Relaxed crystal structures

Ni4Si (Cmmm), relaxed in r2SCAN:
{"group": "Cmmm", "cell": {"a": 3.491, "b": 17.225, "c": 3.468}, "sites": [["Ni", "2b", 0.5, 0, 0], ["Ni", "2d", 0, 0, 0.5], ["Ni", "4j", 0, 0.4006, 0.5], ["Ni", "4i", 0, 0.3019, 0], ["Ni", "4j", 0, 0.1995, 0.5], ["Si", "4i", 0, 0.1012, 0]]}

YAu6Si2 (P4/mmm), relaxed in r2SCAN:
{"group": "P4/mmm", "cell": {"a": 4.301, "c": 8.779}, "sites": [["Y", "1a", 0, 0, 0], ["Au", "1b", 0, 0, 0.5], ["Au", "1d", 0.5, 0.5, 0.5], ["Au", "4i", 0, 0.5, 0.27], ["Si", "2h", 0.5, 0.5, 0.1312]]}

Ni6SiAs (P4/mmm), relaxed in r2SCAN:
{"group": "P4/mmm", "cell": {"a": 3.504, "c": 7.03}, "sites": [["Ni", "1a", 0, 0, 0], ["Ni", "1b", 0, 0, 0.5], ["Ni", "4i", 0, 0.5, 0.2427], ["Si", "1c", 0.5, 0.5, 0], ["As", "1d", 0.5, 0.5, 0.5]]}

Ni6SiAs (Cmcm), relaxed in r2SCAN:
{"group": "Cmcm", "cell": {"a": 7.024, "b": 7.033, "c": 6.989}, "sites": [["Ni", "8e", 0.2446, 0, 0], ["Ni", "8f", 0, 0.2441, 0.0081], ["Ni", "8g", 0.2419, 0.7488, 0.25], ["Si", "4c", 0, 0.9985, 0.25], ["As", "4c", 0, 0.4986, 0.25]]}

Ni6SiP (P21/m), no spin, relaxed in r2SCAN:
{"group": "P2_1/m", "cell": {"a": 4.941, "b": 7.148, "c": 4.809, "beta": 91.48}, "sites": [["Ni", "2e", 0.0051, 0.25, 0.9634], ["Ni", "2e", 0.4924, 0.25, 0.5585], ["Ni", "4f", 0.1981, 0.0178, 0.3014], ["Ni", "4f", 0.6933, 0.0272, 0.1956], ["Si", "2e", 0.9546, 0.25, 0.4822], ["P", "2e", 0.4404, 0.25, 0.023]]}

CaRu2Si2 (I4/mmm), relaxed in r2SCAN:
{"group": "I4/mmm", "cell": {"a": 4.192, "c": 9.593}, "sites": [["Ca", "2a", 0, 0, 0], ["Ru", "4d", 0, 0.5, 0.25], ["Si", "4e", 0, 0, 0.3637]]}
